Relaxed point defects in MgSbF5 (P21/c)

Each is one defect in a periodic cell, named by the atoms that it adds and removes. Nearby atoms may have rearranged, and its site needn't be the most stable one. Unless it was free, the lattice is the bulk crystal's, which may come from another functional.

One interstitial Mg atom (F60Mg13Sb12, charge +1, atomic moments summing to 0.5 μB), loosely relaxed in r2SCAN:
85
Lattice="-7.0942 0 -6.8084 0 -9.9672 0 -9.6293 0 7.0354" pbc="T T T"
Mg -7.97 -4.785 -5.525
F -6.573 -0.291 -5.439
F -9.538 -5.608 -4.659
Mg -8.252 -9.654 -4.63
Sb -5.374 -7.334 -4.52
F -6.797 -5.899 -4.44
F -7.595 -3.322 -4.099
F -6.973 -8.39 -3.729
F -4.218 -8.974 -3.583
F -9.749 -8.947 -3.519
F -8.481 -1.03 -3.134
F -5.693 -1.53 -3.047
F -11.251 -1.588 -2.929
F -5.002 -6.681 -2.671
F -10.627 -6.65 -2.553
F -5.881 -4.192 -2.301
F -11.431 -4.073 -2.208
Sb -7.325 -2.818 -2.172
F -3.087 -4.27 -2.077
Sb -12.852 -2.636 -2.138
Mg -4.526 -0.29 -2.053
F -8.683 -4.362 -1.986
Mg -9.977 -0.32 -2.023
F -6.053 -9.325 -1.252
F -11.66 -9.698 -1.217
Sb -1.883 -7.806 -1.162
Mg -4.606 -5.217 -1.232
Sb -12.733 -7.97 -1.053
Sb -7.407 -7.711 -1.055
Mg -10.257 -5.187 -1.125
F -14.265 -9.26 -0.919
F -3.288 -9.223 -0.943
F -8.843 -9.128 -0.929
F -4.063 -1.782 -0.708
F -9.576 -1.764 -0.629
F -15.224 -1.681 -0.59
F -3.48 -6.561 -0.362
F -14.774 -6.628 -0.276
F -9.066 -6.507 -0.293
F -0.798 -5.987 -0.34
F -6.221 -5.976 -0.186
F -12.051 -5.621 -0.059
Mg -13.928 -4.986 0.191
F -4.912 -3.997 0.343
F -15.805 -4.346 0.444
F -2.065 -3.463 0.45
F -10.332 -3.986 0.503
F -7.65 -3.411 0.52
F -13.083 -3.343 0.664
F -1.557 -8.211 0.786
F -7.075 -8.187 0.863
F -12.638 -8.294 0.977
F -7.838 -0.751 1.092
F -2.291 -0.844 1.082
Sb -3.731 -2.258 1.213
Sb -9.244 -2.165 1.318
F -13.588 -0.717 1.306
Mg -6.525 -4.758 1.39
Sb -15.115 -2.003 1.433
F -10.712 -0.657 1.427
F -5.08 -0.641 1.401
Mg -11.822 -4.544 1.685
F -13.592 -5.454 2.065
Mg -6.606 -9.679 2.206
F -8.045 -5.702 2.24
Mg -12.229 -9.755 2.336
Sb -9.427 -7.322 2.327
Sb -3.806 -7.153 2.328
F -5.25 -5.78 2.457
F -10.824 -5.877 2.582
F -6.132 -3.291 2.827
F -11.562 -3.104 2.927
F -8.229 -8.983 3.244
F -10.998 -8.516 3.19
F -5.437 -8.442 3.197
F -6.914 -0.998 3.736
F -12.537 -0.992 3.942
F -9.763 -1.456 4.007
F -9.199 -6.87 4.267
F -9.939 -4.095 4.617
Sb -11.336 -2.65 4.865
Mg -8.53 -0.214 4.855
F -7.175 -4.514 5.127
Mg -8.941 -5.43 5.509
F -10.045 -9.312 5.767

One interstitial Sb atom (F60Mg12Sb13, charge +5), loosely relaxed in r2SCAN:
85
Lattice="-7.0942 0 -6.8084 0 -9.9672 0 -9.6293 0 7.0354" pbc="T T T"
F -6.676 -0.036 -5.823
Mg -8.044 -4.711 -5.488
F -9.523 -5.661 -4.589
Mg -8.211 -9.746 -4.517
Sb -5.375 -7.14 -4.391
F -6.765 -5.718 -4.387
F -7.671 -3.194 -4.128
F -7.056 -8.335 -3.78
F -4.291 -8.885 -3.665
F -9.717 -8.936 -3.561
F -5.751 -1.482 -3.133
F -8.448 -1.002 -3.028
F -11.139 -1.565 -2.913
F -10.624 -6.821 -2.488
F -5.08 -6.696 -2.483
F -5.783 -4.054 -2.495
Sb -7.241 -2.705 -2.245
F -11.249 -4.182 -2.116
Sb -12.697 -2.796 -2.082
Mg -4.563 -0.269 -2.106
Mg -10.026 -0.214 -2.051
F -8.496 -4.381 -1.878
F -3.199 -4.429 -1.848
Sb -2.378 -7.309 -1.366
F -6.171 -9.526 -1.252
Mg -10.001 -5.385 -1.293
F -11.487 -9.294 -1.08
F -3.594 -8.846 -1.091
Mg -4.956 -5.078 -1.118
Sb -7.366 -7.829 -0.992
Sb -12.637 -7.62 -0.979
F -14.426 -9.22 -0.947
F -8.826 -9.195 -0.862
F -3.954 -1.74 -0.756
F -15.163 -1.848 -0.698
F -9.62 -1.772 -0.636
F -14.558 -6.504 -0.342
F -0.82 -5.977 -0.333
F -9.007 -6.622 -0.197
F -3.663 -6.334 -0.226
Sb -16.114 -8.415 -0.072
F -11.591 -5.874 -0.022
F -6.372 -5.89 -0.045
F -1.62 -8.267 0.295
F -5.215 -3.768 0.338
F -2.047 -3.444 0.273
F -16.007 -4.069 0.459
F -13.364 -3.571 0.709
F -6.989 -8.27 0.915
F -12.685 -8.205 0.931
F -10.572 -3.469 1.012
F -8.022 -3.382 1.032
F -2.284 -0.798 1.129
Sb -14.856 -2.359 1.234
Sb -3.759 -2.19 1.218
Sb -9.344 -2.022 1.234
F -13.439 -0.91 1.197
F -7.907 -0.8 1.167
F -5.067 -0.633 1.331
F -10.696 -0.706 1.513
Mg -6.53 -4.774 1.599
Mg -12.081 -4.774 1.674
Mg -6.502 -9.663 2.252
Sb -3.81 -7.225 2.344
Mg -12.362 -9.695 2.372
Sb -9.399 -7.285 2.456
F -7.998 -5.75 2.465
F -5.187 -5.811 2.544
F -13.538 -5.725 2.495
F -10.746 -5.808 2.607
F -5.856 -3.303 2.829
F -12.037 -3.342 3.057
F -11.094 -8.465 3.208
F -9.225 -2.023 3.166
F -8.174 -9.133 3.255
F -5.379 -8.421 3.256
F -6.683 -1.087 3.691
F -12.594 -0.92 3.92
F -9.195 -6.92 4.468
Mg -8.315 -0.62 4.541
F -10.087 -4.193 4.714
F -7.113 -4.282 4.835
Sb -11.591 -2.88 4.949
F -9.82 -9.739 5.438
Mg -8.664 -5.173 5.594

One interstitial Sb atom (F60Mg12Sb13, charge +3), loosely relaxed in r2SCAN:
85
Lattice="-7.0942 0 -6.8084 0 -9.9672 0 -9.6293 0 7.0354" pbc="T T T"
F -6.834 -0.89 -5.538
Mg -8.109 -4.767 -5.415
Mg -8.168 -9.707 -4.691
Sb -5.291 -7.226 -4.506
F -6.775 -5.882 -4.519
F -9.603 -5.647 -4.524
F -7.491 -3.287 -4.117
F -6.847 -8.522 -3.818
F -9.627 -8.839 -3.537
F -4.061 -8.853 -3.36
F -8.513 -1.086 -3.19
F -5.722 -1.46 -2.947
F -11.36 -1.461 -2.731
F -5.093 -6.637 -2.627
F -10.843 -6.714 -2.525
F -11.355 -4.103 -2.342
F -5.79 -4.087 -2.283
Sb -12.866 -2.764 -2.234
Sb -7.262 -2.75 -2.189
F -3.009 -4.398 -2.058
Mg -9.863 -0.233 -2.097
F -8.59 -4.38 -2.046
Mg -4.488 -0.273 -1.927
Sb -13.335 -6.798 -1.692
Mg -10.127 -5.246 -1.263
F -11.242 -9.086 -1.205
Mg -4.59 -5.23 -1.224
F -5.899 -9.23 -1.1
Sb -7.337 -7.754 -1.069
Sb -1.808 -7.75 -1.09
F -8.604 -9.314 -0.952
F -3.103 -9.259 -0.921
F -14.063 -9.075 -0.943
F -4.058 -1.816 -0.66
F -9.728 -1.737 -0.574
F -12.118 -5.94 -0.352
F -15.034 -1.601 -0.448
F -14.749 -6.552 -0.284
F -9.09 -6.591 -0.316
F -3.453 -6.566 -0.321
F -6.201 -6.016 -0.197
F -0.74 -5.882 -0.24
Sb -12.526 -0.249 -0.15
F -10.526 -4.106 0.348
F -4.926 -4.016 0.369
F -16.131 -3.86 0.398
F -7.767 -3.445 0.526
F -2.15 -3.432 0.525
F -13.224 -3.304 0.592
F -1.497 -8.157 0.847
F -7.119 -8.191 0.884
F -12.429 -8.611 1.016
F -2.456 -0.749 1.158
Mg -6.501 -4.801 1.332
Sb -9.32 -2.369 1.286
Sb -3.772 -2.252 1.257
F -8.04 -0.841 1.301
F -5.246 -0.754 1.38
F -11.083 -0.671 1.43
Mg -12.116 -4.652 1.504
Sb -15.055 -2.351 1.457
F -13.706 -0.62 1.625
Mg -6.674 -9.709 2.212
F -8.081 -5.596 2.176
F -13.674 -5.526 2.235
Sb -3.825 -7.264 2.311
Sb -9.385 -7.214 2.355
F -10.902 -5.885 2.421
F -5.391 -5.916 2.524
F -6.16 -3.303 2.706
Mg -12.183 -9.676 2.792
F -11.645 -3.226 2.885
F -5.382 -8.534 3.122
F -8.103 -8.87 3.377
F -10.849 -8.47 3.365
F -6.922 -1.018 3.851
F -9.809 -1.374 3.996
F -12.592 -1.108 4.052
F -9.077 -6.654 4.29
F -9.764 -4.037 4.493
F -7.023 -4.924 4.827
Sb -11.34 -2.773 4.819
Mg -8.53 -0.177 4.868
Mg -8.912 -5.215 5.708
F -9.851 -9.163 5.885

One interstitial Sb atom (F60Mg12Sb13, charge +2, atomic moments summing to 0.6 μB), loosely relaxed in r2SCAN:
85
Lattice="-7.0942 0 -6.8084 0 -9.9672 0 -9.6293 0 7.0354" pbc="T T T"
F -6.832 -0.882 -5.596
Mg -8.069 -4.769 -5.451
Mg -8.153 -9.726 -4.71
F -9.555 -5.722 -4.563
Sb -5.277 -7.227 -4.527
F -6.79 -5.918 -4.504
F -7.454 -3.353 -4.107
F -6.81 -8.557 -3.836
F -9.542 -8.871 -3.505
F -4.059 -8.872 -3.428
F -8.508 -1.207 -3.283
F -5.783 -1.412 -2.881
F -11.317 -1.349 -2.72
F -5.088 -6.654 -2.633
F -10.854 -6.739 -2.545
F -11.376 -4.122 -2.286
F -5.753 -4.082 -2.292
Sb -7.277 -2.792 -2.191
Sb -12.892 -2.81 -2.144
Mg -9.748 -0.315 -2.088
F -3.023 -4.479 -2.021
F -8.603 -4.446 -2.027
Mg -4.494 -0.243 -1.949
Sb -13.183 -7.022 -1.621
Mg -10.159 -5.278 -1.219
Mg -4.625 -5.253 -1.19
F -8.215 -9.573 -1.126
Sb -7.319 -7.765 -1.076
Sb -1.806 -7.743 -1.122
F -3.054 -9.281 -0.994
F -10.749 -9.069 -0.956
F -5.676 -8.977 -1.045
F -14.511 -9.062 -0.786
F -9.657 -1.8 -0.605
F -4.084 -1.779 -0.646
F -15.081 -1.702 -0.514
Sb -12.536 -9.818 -0.36
F -9.118 -6.642 -0.292
F -14.631 -6.428 -0.304
F -12.013 -5.927 -0.337
F -0.673 -5.897 -0.262
F -3.499 -6.579 -0.246
F -6.25 -5.99 -0.199
F -10.509 -4.096 0.382
F -4.965 -3.976 0.358
F -16.131 -3.864 0.446
F -7.774 -3.403 0.617
F -2.17 -3.436 0.554
F -13.233 -3.337 0.557
F -1.5 -8.155 0.825
F -7.162 -8.217 0.885
F -12.406 -8.476 1.095
F -2.503 -0.705 1.156
Sb -9.389 -2.327 1.3
Sb -3.812 -2.218 1.289
F -8.132 -0.771 1.341
F -11.121 -0.707 1.3
Mg -6.511 -4.762 1.375
Sb -15.006 -2.315 1.409
F -5.307 -0.736 1.375
F -13.681 -0.599 1.444
Mg -12.126 -4.702 1.456
F -8.054 -5.627 2.219
Mg -6.721 -9.721 2.265
Sb -3.775 -7.288 2.278
F -13.683 -5.516 2.257
Sb -9.398 -7.215 2.394
F -10.929 -5.898 2.431
F -5.267 -5.908 2.371
Mg -12.194 -9.751 2.704
F -6.102 -3.282 2.762
F -11.724 -3.28 2.883
F -5.436 -8.537 3.203
F -8.137 -8.837 3.416
F -10.875 -8.537 3.367
F -7.028 -1.011 3.871
F -9.913 -1.389 3.984
F -12.692 -1.16 3.967
F -9.158 -6.637 4.317
F -9.864 -4.049 4.526
Sb -11.426 -2.809 4.809
F -7.136 -4.449 4.877
Mg -8.625 -0.212 4.871
Mg -8.815 -5.158 5.685
F -10.017 -9.233 5.844

F in place of one Mg atom (F61Mg11Sb12, charge +1, atomic moments summing to 1.8 μB), loosely relaxed in r2SCAN:
84
Lattice="-7.0942 0 -6.8084 0 -9.9672 0 -9.6293 0 7.0354" pbc="T T T"
Mg -8.013 -4.729 -5.496
F -6.626 -8.359 -4.802
Sb -5.156 -7.144 -4.655
F -6.479 -5.716 -4.66
F -9.411 -5.863 -4.585
F -7.602 -3.333 -4.118
F -4.207 -8.935 -3.792
F -9.875 -8.904 -3.542
F -11.453 -1.441 -2.965
F -8.742 -1.405 -2.974
F -5.892 -1.359 -3.039
F -7.756 -7.234 -2.687
F -5.047 -6.744 -2.715
F -10.705 -6.733 -2.579
F -5.777 -4.115 -2.486
F -11.39 -4.198 -2.377
Sb -7.329 -2.767 -2.225
Mg -4.501 -0.31 -2.216
F -3.01 -4.554 -2.095
Sb -12.902 -2.844 -2.057
Mg -10.106 -0.352 -2.117
F -8.636 -4.427 -1.98
F -6.045 -8.972 -1.437
Mg -4.667 -5.217 -1.354
F -11.468 -9.178 -1.175
F -3.343 -9.162 -1.169
Mg -10.22 -5.215 -1.245
F -8.687 -9.26 -1.077
Sb -1.999 -7.647 -1.108
Sb -12.92 -7.755 -0.988
Sb -7.48 -7.802 -0.948
F -14.263 -9.237 -0.815
F -14.829 -2.114 -0.752
F -4.252 -1.777 -0.811
F -6.411 -6.263 -0.507
F -9.7 -1.682 -0.542
F -8.98 -6.722 -0.385
F -3.746 -6.557 -0.237
F -0.679 -6.022 -0.217
F -11.672 -6.08 -0.116
F -14.673 -6.6 0.102
F -5.202 -4.152 0.185
F -10.477 -3.989 0.327
F -16.148 -3.927 0.432
F -2.257 -3.571 0.479
F -16.151 -0.816 0.617
F -13.259 -3.58 0.666
F -7.826 -3.501 0.673
F -2.055 -8.085 0.826
F -7.126 -8.317 0.86
F -12.632 -8.228 0.936
F -2.44 -0.862 0.924
Sb -3.822 -2.138 1.142
F -13.367 -0.892 1.161
F -7.888 -0.842 1.233
Sb -14.892 -2.246 1.271
Sb -9.362 -2.198 1.347
F -5.188 -0.536 1.321
Mg -11.919 -4.729 1.465
Mg -6.505 -4.716 1.496
F -10.594 -0.478 1.551
F -7.858 -5.898 2.202
F -5.075 -5.937 2.191
Mg -12.219 -9.754 2.311
Sb -3.651 -7.347 2.341
Mg -6.648 -9.848 2.432
F -13.36 -5.681 2.369
Sb -9.385 -7.354 2.547
F -10.643 -5.777 2.501
F -6.176 -3.332 2.839
F -11.6 -3.27 2.883
F -5.359 -8.41 3
F -11.104 -8.392 3.279
F -8.142 -8.941 3.457
F -12.602 -1.044 3.814
F -7.015 -1.131 3.892
F -9.837 -1.474 4.28
F -9.103 -6.728 4.406
F -9.9 -4.138 4.7
Sb -11.412 -2.833 4.831
F -7.085 -4.558 4.962
Mg -8.654 -0.346 5.351
F -10.11 -9.005 5.828
Mg -8.709 -5.272 5.791

F in place of one Mg atom (F61Mg11Sb12, charge +3, atomic moments summing to 1.7 μB), loosely relaxed in r2SCAN:
84
Lattice="-7.0942 0 -6.8084 0 -9.9672 0 -9.6293 0 7.0354" pbc="T T T"
F -6.796 -1.043 -5.766
Mg -7.93 -4.715 -5.517
F -9.398 -5.793 -4.678
F -6.633 -8.36 -4.631
Sb -5.138 -7.172 -4.581
F -6.405 -5.687 -4.639
F -7.512 -3.318 -4.159
F -4.166 -8.894 -3.735
F -9.974 -8.793 -3.708
F -5.634 -1.528 -3.311
F -8.805 -1.433 -3.076
F -11.501 -1.459 -3.019
F -7.781 -7.093 -2.701
F -10.632 -6.704 -2.69
F -5.018 -6.752 -2.645
F -5.91 -4.174 -2.401
F -11.407 -4.141 -2.39
Sb -7.369 -2.72 -2.26
Mg -4.459 -0.371 -2.233
Mg -10.137 -0.333 -2.214
Sb -12.888 -2.811 -2.096
F -8.686 -4.276 -2.016
F -3.009 -4.658 -1.935
F -6.109 -8.968 -1.512
F -11.534 -9.236 -1.288
Mg -10.244 -5.194 -1.271
Mg -4.736 -5.223 -1.325
F -8.755 -9.197 -1.243
F -3.282 -9.182 -1.182
Sb -1.848 -7.802 -1.126
Sb -12.937 -7.761 -0.961
Sb -7.517 -7.781 -1.006
F -4.216 -1.851 -0.867
F -14.331 -9.202 -0.768
F -14.953 -1.823 -0.584
F -9.722 -1.663 -0.606
F -6.44 -6.283 -0.487
F -9.004 -6.682 -0.412
F -0.55 -6.02 -0.185
F -11.704 -6.077 -0.137
F -14.564 -6.596 0.075
F -5.17 -4.203 0.24
F -4.034 -6.83 0.312
F -10.607 -3.942 0.267
F -2.121 -3.537 0.435
F -16.018 -3.849 0.501
F -7.877 -3.562 0.65
F -7.279 -8.37 0.786
F -13.4 -3.508 0.837
F -12.575 -8.279 0.933
F -2.498 -0.786 0.861
F -2.131 -8.033 0.972
Sb -3.766 -2.171 1.107
F -7.94 -0.872 1.177
F -5.247 -0.708 1.214
Sb -14.955 -2.229 1.347
Sb -9.424 -2.204 1.283
F -13.536 -0.867 1.385
Mg -11.945 -4.744 1.477
Mg -6.516 -4.719 1.515
F -10.619 -0.449 1.543
Sb -3.601 -7.217 2.207
Mg -6.641 -9.874 2.254
F -7.801 -5.989 2.259
F -4.994 -5.851 2.333
Mg -12.181 -9.717 2.383
F -5.181 -8.33 2.366
F -13.272 -5.799 2.429
Sb -9.363 -7.311 2.531
F -10.548 -5.701 2.462
F -6.198 -3.315 2.836
F -11.651 -3.345 2.924
F -8.012 -8.9 3.414
F -11.117 -8.375 3.521
F -7.012 -1.088 3.83
F -12.505 -1.012 3.853
F -9.813 -1.505 4.236
F -9.118 -6.766 4.434
F -9.856 -4.156 4.76
Sb -11.386 -2.873 4.85
F -7.055 -4.524 4.996
Mg -8.495 -0.29 4.983
Mg -8.64 -5.294 5.798
F -10.041 -9.138 5.922

F in place of one Mg atom (F61Mg11Sb12, charge -1), loosely relaxed in r2SCAN:
84
Lattice="-7.0942 0 -6.8084 0 -9.9672 0 -9.6293 0 7.0354" pbc="T T T"
F -6.664 -0.855 -5.648
Mg -8.069 -4.717 -5.529
F -6.657 -5.772 -4.656
F -9.537 -5.689 -4.672
Sb -5.334 -7.26 -4.64
F -7.529 -3.311 -4.125
F -4.081 -8.918 -3.639
F -9.869 -8.86 -3.388
F -6.752 -8.504 -2.987
F -8.827 -1.468 -3.043
F -5.753 -1.364 -3.017
F -11.466 -1.475 -2.872
F -4.952 -6.633 -2.791
F -10.785 -6.663 -2.605
F -8.005 -6.628 -2.482
F -5.893 -4.153 -2.365
F -3.097 -4.396 -2.181
Sb -7.359 -2.687 -2.215
F -11.481 -4.172 -2.09
Mg -10.097 -0.324 -2.112
Mg -4.463 -0.236 -2.113
F -8.759 -4.198 -1.976
Sb -12.958 -2.815 -2.015
Mg -4.641 -5.244 -1.362
F -8.505 -9.358 -1.215
Sb -7.332 -7.861 -1.2
Sb -1.81 -7.723 -1.174
Mg -10.127 -5.349 -1.237
F -3.107 -9.263 -1.11
F -11.411 -9.197 -1.076
F -14.206 -9.301 -0.988
F -5.736 -9.004 -0.973
Sb -12.908 -7.771 -1.029
F -4.159 -1.777 -0.753
F -6.272 -6.365 -0.591
F -15.125 -1.823 -0.615
F -9.711 -1.768 -0.59
F -3.513 -6.573 -0.476
F -8.915 -6.873 -0.378
F -0.718 -5.883 -0.35
F -14.696 -6.634 -0.186
F -11.606 -6.167 -0.081
F -5.094 -4.228 0.235
F -10.351 -4.149 0.417
F -16.138 -3.92 0.416
F -2.178 -3.408 0.446
F -13.112 -3.578 0.457
F -7.684 -3.396 0.593
F -7.226 -8.268 0.748
F -1.584 -8.049 0.707
F -12.74 -8.261 0.921
F -2.556 -0.714 1.111
Sb -3.797 -2.143 1.207
F -13.539 -0.798 1.242
F -8.037 -0.764 1.16
Sb -9.364 -2.263 1.31
F -5.293 -0.681 1.322
Mg -11.99 -4.809 1.404
Sb -14.958 -2.241 1.379
Mg -6.491 -4.692 1.496
F -10.784 -0.706 1.454
F -13.547 -5.849 2.097
F -8.062 -5.621 2.138
Mg -12.258 -9.761 2.301
Mg -6.727 -9.76 2.257
Sb -3.738 -7.371 2.308
F -5.324 -5.999 2.28
Sb -9.405 -7.256 2.401
F -10.866 -5.871 2.589
F -11.634 -3.298 2.816
F -6.063 -3.341 2.853
F -10.986 -8.511 3.128
F -5.482 -8.54 3.122
F -8.233 -8.934 3.326
F -7.122 -1.117 3.714
F -12.601 -1.099 3.822
F -9.836 -1.476 4.009
F -9.09 -6.704 4.296
F -9.886 -4.119 4.595
Sb -11.39 -2.783 4.747
F -7.161 -4.469 4.887
Mg -8.54 -0.293 4.89
F -9.927 -9.201 5.729
Mg -8.725 -5.254 5.726

F in place of one Mg atom (F61Mg11Sb12, charge +2, atomic moments summing to 2.6 μB), loosely relaxed in r2SCAN:
84
Lattice="-7.0942 0 -6.8084 0 -9.9672 0 -9.6293 0 7.0354" pbc="T T T"
F -6.871 -1.072 -5.706
Mg -8.036 -4.765 -5.491
F -6.589 -8.429 -4.654
F -6.493 -5.759 -4.676
Sb -5.15 -7.169 -4.627
F -9.421 -5.856 -4.565
F -7.528 -3.364 -4.151
F -4.125 -8.887 -3.749
F -9.884 -8.914 -3.527
F -5.608 -1.557 -3.333
F -8.795 -1.47 -3.042
F -11.498 -1.486 -2.903
F -7.76 -7.167 -2.691
F -5.026 -6.745 -2.708
F -10.713 -6.717 -2.566
F -5.909 -4.235 -2.393
F -11.452 -4.161 -2.322
Sb -7.345 -2.773 -2.255
Mg -4.469 -0.331 -2.262
F -3.024 -4.444 -2.131
Sb -12.939 -2.818 -2.069
Mg -10.103 -0.375 -2.117
F -8.698 -4.29 -1.998
F -6.085 -9.018 -1.518
Mg -4.611 -5.224 -1.351
F -11.487 -9.218 -1.186
F -3.37 -9.158 -1.151
Mg -10.247 -5.2 -1.231
F -8.707 -9.22 -1.098
Sb -1.936 -7.751 -1.073
Sb -12.916 -7.768 -0.978
Sb -7.463 -7.793 -0.977
F -4.289 -1.8 -0.866
F -14.282 -9.231 -0.837
F -15.054 -1.81 -0.572
F -9.619 -1.712 -0.593
F -6.347 -6.3 -0.492
F -8.935 -6.664 -0.401
F -3.627 -6.564 -0.297
F -0.647 -5.967 -0.225
F -11.692 -6.057 -0.076
F -14.656 -6.622 0.085
F -5.116 -4.162 0.202
F -10.555 -3.943 0.319
F -16.062 -3.87 0.519
F -2.223 -3.566 0.468
F -7.774 -3.511 0.558
F -7.116 -8.323 0.83
F -13.388 -3.447 0.818
F -2.445 -0.844 0.779
F -12.621 -8.274 0.935
F -1.989 -8.105 0.864
Sb -3.794 -2.137 1.082
F -7.905 -0.817 1.211
Sb -9.336 -2.229 1.311
F -5.168 -0.536 1.287
Sb -15.011 -2.241 1.36
F -13.62 -0.843 1.381
F -10.71 -0.626 1.444
Mg -11.95 -4.699 1.504
Mg -6.473 -4.703 1.462
F -5.073 -5.953 2.181
F -7.868 -5.815 2.208
Mg -12.187 -9.748 2.326
Mg -6.628 -9.827 2.35
Sb -3.648 -7.352 2.361
F -13.393 -5.667 2.36
Sb -9.376 -7.276 2.506
F -10.671 -5.751 2.539
F -6.189 -3.325 2.847
F -11.564 -3.248 2.882
F -5.35 -8.413 2.985
F -11.011 -8.428 3.245
F -8.135 -8.944 3.402
F -12.506 -1.007 3.842
F -7.034 -1.101 3.855
F -9.784 -1.484 4.1
F -9.076 -6.745 4.39
F -9.85 -4.117 4.738
Sb -11.348 -2.784 4.826
F -7.091 -4.544 5.017
Mg -8.575 -0.236 4.982
Mg -8.698 -5.308 5.789
F -10.061 -9.189 5.853

F in place of one Mg atom (F61Mg11Sb12, charge -2, atomic moments summing to 0.9 μB), loosely relaxed in r2SCAN:
84
Lattice="-7.0942 0 -6.8084 0 -9.9672 0 -9.6293 0 7.0354" pbc="T T T"
F -6.663 -0.901 -5.699
Mg -8.055 -4.734 -5.506
F -9.565 -5.671 -4.684
F -6.708 -5.787 -4.566
Sb -5.404 -7.304 -4.537
F -7.524 -3.291 -4.118
F -4.085 -8.919 -3.627
F -9.903 -8.896 -3.431
F -6.765 -8.322 -3.268
F -5.701 -1.407 -3.108
F -8.772 -1.398 -3.044
F -11.415 -1.505 -2.88
F -5.001 -6.63 -2.697
F -10.841 -6.705 -2.613
F -8.279 -6.566 -2.428
F -5.876 -4.111 -2.344
F -11.445 -4.215 -2.162
Sb -7.332 -2.634 -2.217
F -3.106 -4.4 -2.137
Sb -12.924 -2.857 -2.086
Mg -10.083 -0.306 -2.093
Mg -4.457 -0.276 -2.122
F -8.769 -4.088 -1.976
Mg -10.062 -5.385 -1.283
Mg -4.671 -5.215 -1.295
F -8.634 -9.247 -1.162
Sb -7.342 -7.761 -1.159
Sb -1.815 -7.726 -1.182
F -11.455 -9.261 -1.085
F -5.853 -9.291 -1.128
F -3.127 -9.244 -1.125
Sb -12.926 -7.776 -1.024
F -14.249 -9.296 -0.936
F -4.115 -1.789 -0.758
F -15.08 -1.854 -0.633
F -9.694 -1.77 -0.592
F -3.522 -6.569 -0.464
F -6.353 -6 -0.354
F -0.687 -5.913 -0.322
F -8.987 -6.74 -0.204
F -14.637 -6.616 -0.233
F -11.666 -6.138 -0.127
F -4.97 -4.077 0.279
F -10.386 -4.13 0.388
F -16.115 -3.951 0.43
F -2.125 -3.426 0.429
F -13.124 -3.574 0.46
F -7.687 -3.422 0.55
F -1.577 -8.076 0.69
F -12.703 -8.263 0.915
F -7.133 -8.266 0.873
F -2.506 -0.721 1.041
Sb -3.746 -2.154 1.211
F -8.037 -0.796 1.167
Sb -9.36 -2.308 1.295
F -13.538 -0.793 1.252
F -5.271 -0.728 1.331
Mg -12.03 -4.845 1.394
Mg -6.477 -4.767 1.361
Sb -14.931 -2.266 1.369
F -10.796 -0.763 1.469
Mg -6.717 -9.762 2.226
F -13.559 -5.822 2.185
F -8.046 -5.605 2.191
Mg -12.249 -9.744 2.289
Sb -3.76 -7.387 2.298
F -5.311 -5.99 2.279
Sb -9.347 -7.253 2.396
F -10.821 -5.878 2.525
F -6.062 -3.382 2.795
F -11.643 -3.33 2.831
F -5.458 -8.56 3.102
F -10.982 -8.511 3.114
F -8.2 -8.971 3.363
F -7.075 -1.133 3.711
F -12.572 -1.089 3.813
F -9.799 -1.526 4.023
F -9.089 -6.708 4.313
F -9.913 -4.154 4.628
Sb -11.398 -2.797 4.756
F -7.166 -4.479 4.859
Mg -8.519 -0.314 4.891
F -9.953 -9.227 5.696
Mg -8.709 -5.269 5.73

F in place of one Sb atom (F61Mg12Sb11, charge +2), loosely relaxed in r2SCAN:
84
Lattice="-7.0942 0 -6.8084 0 -9.9672 0 -9.6293 0 7.0354" pbc="T T T"
Mg -8.024 -4.615 -5.534
F -6.688 -0.447 -5.376
F -7.183 -2.86 -4.669
Sb -5.402 -7.139 -4.606
F -9.49 -5.505 -4.584
F -6.528 -5.495 -4.602
Mg -8.351 -9.679 -4.518
F -4.229 -8.92 -3.674
F -9.933 -8.883 -3.607
F -5.246 -1.677 -3.628
F -7.258 -8.407 -3.188
F -8.612 -0.977 -3.142
F -11.382 -1.495 -2.96
F -5.144 -6.647 -2.685
F -10.738 -6.673 -2.525
F -7.862 -6.253 -2.38
F -5.902 -4.044 -2.351
F -11.297 -4.072 -2.254
F -3.134 -4.28 -2.221
Mg -4.415 -0.247 -2.178
Sb -12.824 -2.728 -2.103
Mg -10.059 -0.307 -2.092
F -5.906 -8.913 -1.271
Mg -4.567 -5.233 -1.31
F -11.558 -9.29 -1.181
F -8.774 -8.999 -1.181
Sb -7.412 -7.667 -1.198
F -6.901 -3.69 -1.195
F -3.213 -9.123 -1.058
Sb -1.742 -7.768 -1.103
Mg -10.373 -5.34 -1.091
Sb -12.984 -7.795 -0.992
F -14.38 -9.211 -0.879
F -4.148 -1.724 -0.814
F -9.719 -1.665 -0.634
F -3.374 -6.514 -0.456
F -6.229 -6.293 -0.425
F -15.389 -1.616 -0.372
F -8.95 -6.593 -0.329
F -0.577 -5.849 -0.22
F -14.628 -6.552 -0.055
F -11.815 -6.055 0.024
F -4.95 -4.197 0.324
F -10.716 -3.936 0.361
F -15.926 -3.764 0.418
F -2.164 -3.365 0.402
F -7.846 -3.425 0.498
F -7.248 -8.235 0.686
F -1.446 -8.205 0.849
F -12.769 -8.315 0.928
F -2.422 -0.744 1.041
Sb -3.818 -2.152 1.126
F -8.057 -0.725 1.234
Sb -9.45 -2.15 1.257
F -13.708 -0.896 1.323
F -5.235 -0.611 1.282
Mg -6.529 -4.639 1.437
F -10.86 -0.658 1.428
F -13.807 -3.389 1.548
Sb -15.247 -2.084 1.52
Mg -12.074 -4.743 1.621
Mg -6.686 -9.699 2.235
F -8.034 -5.604 2.175
Mg -12.304 -9.685 2.328
Sb -3.847 -7.107 2.32
F -13.45 -5.947 2.323
Sb -9.385 -7.206 2.452
F -5.339 -5.765 2.477
F -10.762 -5.755 2.605
F -11.535 -3.208 2.837
F -6.088 -3.233 2.824
F -5.487 -8.36 3.012
F -11.045 -8.404 3.19
F -8.194 -8.943 3.342
F -6.957 -1.052 3.845
F -9.692 -1.556 3.927
F -12.424 -0.929 3.89
F -9.029 -6.712 4.358
F -9.869 -4.134 4.683
Sb -11.31 -2.734 4.77
Mg -8.552 -0.254 4.845
F -7.03 -4.393 4.997
F -10.077 -9.413 5.742
Mg -8.636 -5.227 5.74
